Relaxed crystal structures

KCo3O6 (P-31m), relaxed in r2SCAN+U:
{"group": "P-31m", "cell": {"a": 4.858, "c": 6.372}, "sites": [["K", "1b", 0, 0, 0.5], ["Co", "1a", 0, 0, 0], ["Co", "2c", "1/3", "2/3", 0], ["O", "6k", 0.3366, 0, 0.15]]}

K2CoO2 (Ibam), relaxed in r2SCAN+U:
{"group": "Ibam", "cell": {"a": 6.021, "b": 10.284, "c": 5.415}, "sites": [["Co", "4a", 0, 0, 0.25], ["K", "8j", 0.1302, 0.3465, 0], ["O", "8j", 0.1868, 0.0937, 0]]}

BiCo3O6 (P1), relaxed in r2SCAN+U:
{"group": "P1", "cell": {"a": 5.211, "b": 5.269, "c": 5.52, "alpha": 61.82, "beta": 62.63, "gamma": 60.66}, "sites": [["Bi", "1a", 0, 0, 0], ["Co", "1a", 0.2134, 0.2109, 0.361], ["Co", "1a", 0.4998, 0.5029, 0.5042], ["Co", "1a", 0.7075, 0.7146, 0.8641], ["O", "1a", 0.1056, 0.7994, 0.6857], ["O", "1a", 0.3091, 0.5972, 0.2023], ["O", "1a", 0.4004, 0.1178, 0.6863], ["O", "1a", 0.5938, 0.9047, 0.189], ["O", "1a", 0.7714, 0.4199, 0.6849], ["O", "1a", 0.8984, 0.3131, 0.1878]]}

KTlCo2O4 (I-4), relaxed in r2SCAN+U:
{"group": "I-4", "cell": {"a": 5.812, "c": 7.247}, "sites": [["Co", "2a", 0, 0, 0], ["Co", "2c", 0, 0.5, 0.25], ["K", "2b", 0, 0, 0.5], ["Tl", "2d", 0, 0.5, 0.75], ["O", "8g", 0.1214, 0.2501, 0.1252]]}

CsRbCo2O4 (I-4), relaxed in r2SCAN+U:
{"group": "I-4", "cell": {"a": 5.859, "c": 8.005}, "sites": [["Co", "2a", 0, 0, 0], ["Co", "2c", 0, 0.5, 0.25], ["Cs", "2b", 0, 0, 0.5], ["Rb", "2d", 0, 0.5, 0.75], ["O", "8g", 0.087, 0.2387, 0.1365]]}
